Relaxed point defects in W5N6 (P63/mcm)

Each is one defect in a periodic cell, named by the atoms that it adds and removes. Nearby atoms may have rearranged, and its site needn't be the most stable one. Unless it was free, the lattice is the bulk crystal's, which may come from another functional.

One interstitial Ne atom (N48NeW40), relaxed in r2SCAN with the lattice free:
89
Lattice="4.8828 8.4573 0 4.8828 -8.4573 0 0 0 -11.2634" pbc="T T T"
N 6.504 -5.623 -9.782
N 4.063 -4.214 -9.783
N 1.621 -2.808 -9.782
N 6.501 -2.805 -9.783
N 4.062 -1.398 -9.783
N 6.5 0.013 -9.782
N 4.062 1.425 -9.783
N 6.501 2.832 -9.783
N 4.063 4.241 -9.783
N 4.038 -6.994 -9.74
N 8.921 -1.437 -9.74
N 1.667 0.013 -9.74
W 4.875 -8.444 -8.422
W 4.875 -5.62 -8.44
W 2.433 -4.214 -8.445
W 7.316 -4.216 -8.445
W 4.875 -2.806 -8.447
W 2.438 -1.399 -8.44
W 7.312 -1.399 -8.44
W 4.876 0.013 -8.445
W 2.438 1.425 -8.44
W 7.312 1.426 -8.44
W 4.875 2.832 -8.447
W 4.875 5.646 -8.44
N 4.06 -7.032 -7.1
N 6.505 -5.622 -7.106
N 4.059 -4.212 -7.109
N 1.622 -2.809 -7.106
N 6.501 -2.809 -7.109
N 4.065 -1.396 -7.109
N 8.943 -1.399 -7.1
N 1.623 0.013 -7.1
N 6.499 0.013 -7.106
N 4.065 1.423 -7.109
N 6.501 2.836 -7.109
N 4.059 4.238 -7.109
W 4.875 -5.62 -5.636
W 4.875 -2.806 -5.636
W 2.438 -1.399 -5.636
W 7.312 -1.399 -5.636
W 2.438 1.425 -5.636
W 7.312 1.425 -5.636
W 4.875 2.832 -5.636
W 4.875 5.646 -5.636
N 5.69 -7.032 -4.173
N 3.246 -5.622 -4.166
N 5.691 -4.212 -4.164
N 3.25 -2.809 -4.164
N 8.129 -2.809 -4.166
N 0.808 -1.399 -4.173
N 5.685 -1.396 -4.164
N 3.251 0.013 -4.166
N 8.127 0.013 -4.173
N 5.685 1.423 -4.164
N 3.25 2.836 -4.164
N 5.691 4.238 -4.164
W 4.875 -8.444 -2.851
W 4.875 -5.62 -2.833
W 2.434 -4.216 -2.827
W 7.317 -4.214 -2.827
W 4.875 -2.806 -2.825
W 2.438 -1.399 -2.833
W 7.312 -1.399 -2.833
W 4.874 0.013 -2.827
W 2.438 1.426 -2.833
W 7.312 1.425 -2.833
W 4.875 2.832 -2.825
W 4.875 5.646 -2.833
N 5.712 -6.994 -1.532
N 3.246 -5.623 -1.49
N 5.688 -4.214 -1.489
N 3.249 -2.805 -1.489
N 8.129 -2.808 -1.49
N 0.829 -1.437 -1.532
N 5.689 -1.398 -1.489
N 3.25 0.013 -1.49
N 8.084 0.013 -1.532
N 5.689 1.424 -1.489
N 3.249 2.832 -1.489
N 5.688 4.241 -1.489
Ne 4.875 -8.444 -0.004
W 4.875 -5.596 -0.004
W 4.875 -2.806 -0.004
W 2.459 -1.411 -0.004
W 7.291 -1.411 -0.004
W 2.459 1.437 -0.004
W 7.291 1.437 -0.004
W 4.875 2.832 -0.004
W 4.875 5.622 -0.004
